Relaxed structures: P3121 Te(10-10) on R-3m B6As(10-11)

2 cells of Te(10-10) on 2 of B6As(10-11), with [0001] along [1-210]; the film is strained by +3.0% and −2.9% in the plane and −0.6% along its normal. The learned potential PET-MAD placed the film on the substrate, for up to three pairs of terminations. DFT then relaxed up to 6 Å on each side of the interface, with the rest of the substrate held and the rest of the film rigid, and the same atoms of each slab alone.

The interface (As16B96Te36), relaxed in r2SCAN+rVV10:
148
Lattice="-3.5378 5.0061 0 -7.0838 -5.0061 0 0 0 56" pbc="T T F"
As -6.36 -0.746 7.205
As -4.587 4.26 7.205
B -7.251 2.381 8.069
B -1.94 2.381 8.069
B -8.611 1.417 8.152
B -3.3 1.417 8.152
B -5.266 -1.924 8.483
B -7.105 0.684 8.484
B -1.794 0.684 8.484
B -3.493 3.082 8.483
B -6.189 -3.205 9.436
B -7.905 -3.062 9.353
B -9.067 -1.422 9.352
B -3.756 -1.422 9.352
B -8.625 0.242 9.438
B -3.314 0.242 9.438
B -4.416 1.801 9.436
B -6.132 1.944 9.353
B -5.207 -1.964 10.251
B -7.126 0.757 10.251
B -1.815 0.757 10.251
B -3.434 3.042 10.251
B -3.649 -2.576 10.712
B -1.876 2.43 10.712
B -5.094 -3.599 10.936
B -3.321 1.407 10.936
As -6.187 -0.618 11.338
As -0.876 -0.618 11.338
As -7.966 -1.876 12.296
As -2.655 -1.876 12.296
B -5.508 -3.893 12.656
B -3.735 1.113 12.656
B -6.973 -4.928 12.91
B -5.2 0.078 12.91
B -7.01 -3.26 13.368
B -8.951 -0.513 13.368
B -3.641 -0.513 13.368
B -5.237 1.746 13.368
B -5.508 -2.73 14.158
B -7.95 0.725 14.158
B -2.639 0.725 14.158
B -3.735 2.276 14.158
B -5.105 -1.017 14.306
B -6.201 0.533 14.306
B -0.89 0.533 14.306
B -3.332 3.989 14.306
B -6.973 -3.234 15.096
B -8.914 -0.487 15.096
B -3.604 -0.487 15.096
B -5.2 1.772 15.096
B -5.414 -3.826 15.554
B -3.641 1.18 15.554
B -6.878 -4.861 15.808
B -5.105 0.145 15.808
As -7.958 -1.871 16.168
As -2.648 -1.871 16.168
As -4.428 -3.129 17.143
As -2.655 1.877 17.143
B -5.508 -0.14 17.503
B -0.198 -0.14 17.503
B -6.973 -1.175 17.756
B -1.662 -1.175 17.756
B -5.414 -1.766 18.214
B -7.01 0.493 18.214
B -1.699 0.493 18.214
B -3.641 3.24 18.214
B -7.281 -3.983 19.005
B -9.723 -0.528 19.005
B -4.412 -0.528 19.005
B -5.508 1.023 19.005
B -6.878 -2.27 19.153
B -7.974 -0.719 19.153
B -2.663 -0.719 19.153
B -5.105 2.736 19.153
B -5.377 -1.74 19.943
B -6.973 0.519 19.943
B -1.662 0.519 19.943
B -3.604 3.266 19.943
B -5.414 -0.073 20.401
B -0.103 -0.073 20.401
B -6.878 -1.108 20.654
B -1.567 -1.108 20.654
As -4.408 -3.114 20.998
As -2.658 1.875 21.016
As -9.735 0.624 21.971
As -4.426 0.633 22.002
B -7.318 -1.421 22.3
B -1.952 -1.374 22.417
B -8.768 -2.448 22.607
B -3.398 -2.393 22.558
B -7.199 -3.037 23.036
B -8.802 -0.773 23.033
B -3.472 -0.738 23.105
B -5.402 1.988 23.108
B -6.184 -1.786 23.73
B -7.286 -0.227 23.727
B -4.467 -1.989 23.879
B -6.914 1.468 23.878
B -2.023 -0.235 24.014
B -1.537 1.492 24.041
B -2.641 3.052 24.039
B -4.438 3.182 24.019
B -7.052 -2.944 24.772
B -8.659 -0.674 24.766
B -3.6 -0.796 24.877
B -5.503 1.885 24.876
B -6.994 -1.192 25.163
B -3.52 -2.476 25.346
B -8.532 -2.286 25.392
B -2.02 -1.418 25.41
As -5.23 0.073 25.911
As -9.695 0.633 25.867
Te -2.442 2.08 27.242
Te -4.483 -3.071 27.308
Te -1.024 -0.644 27.327
Te -5.314 0.473 28.541
Te -8.132 -2.205 29.531
Te -3.117 -0.898 29.55
Te -7.339 1.454 31.383
Te -3.501 3.893 31.418
Te -7.415 -1.233 32.443
Te -3.873 1.27 32.443
Te -4.832 -1.915 33.452
Te -1.29 0.588 33.452
Te -8.96 0.18 35.282
Te -5.418 2.683 35.282
Te -5.644 0.018 36.287
Te -2.102 2.521 36.287
Te -6.603 -3.167 37.296
Te -3.061 -0.664 37.296
Te -7.189 1.431 39.126
Te -3.647 3.934 39.126
Te -7.415 -1.233 40.131
Te -3.873 1.27 40.131
Te -4.832 -1.915 41.14
Te -1.29 0.588 41.14
Te -8.96 0.18 42.97
Te -5.418 2.683 42.97
Te -5.644 0.018 43.975
Te -2.102 2.521 43.975
Te -6.6 -3.188 44.971
Te -3.058 -0.685 44.971
Te -7.141 1.322 46.878
Te -3.599 3.825 46.878
Te -7.375 -1.345 47.95
Te -3.833 1.158 47.95
Te -4.817 -2.052 48.846
Te -1.276 0.452 48.846

The strained slab of P3121 Te(10-10) alone (Te36), relaxed in r2SCAN+rVV10:
36
Lattice="-3.5378 5.0061 0 -7.0838 -5.0061 0 0 0 34.56" pbc="T T F"
Te -8.999 0.337 6.689
Te -5.458 2.841 6.688
Te -5.651 0.187 7.61
Te -2.108 2.688 7.609
Te -6.587 -2.99 8.645
Te -3.045 -0.488 8.646
Te -7.127 1.543 10.512
Te -3.585 4.046 10.511
Te -7.337 -1.129 11.512
Te -3.795 1.374 11.512
Te -4.754 -1.811 12.521
Te -1.212 0.692 12.521
Te -8.882 0.284 14.351
Te -5.34 2.787 14.351
Te -5.566 0.122 15.356
Te -2.024 2.625 15.356
Te -6.524 -3.063 16.366
Te -2.983 -0.559 16.366
Te -7.111 1.535 18.196
Te -3.57 4.038 18.196
Te -7.337 -1.129 19.201
Te -3.795 1.374 19.201
Te -4.754 -1.811 20.21
Te -1.212 0.692 20.21
Te -8.882 0.284 22.04
Te -5.34 2.787 22.04
Te -5.566 0.122 23.045
Te -2.024 2.625 23.045
Te -6.522 -3.084 24.04
Te -2.98 -0.581 24.04
Te -7.063 1.426 25.948
Te -3.521 3.929 25.948
Te -7.297 -1.241 27.019
Te -3.755 1.262 27.019
Te -4.739 -1.947 27.916
Te -1.198 0.556 27.916
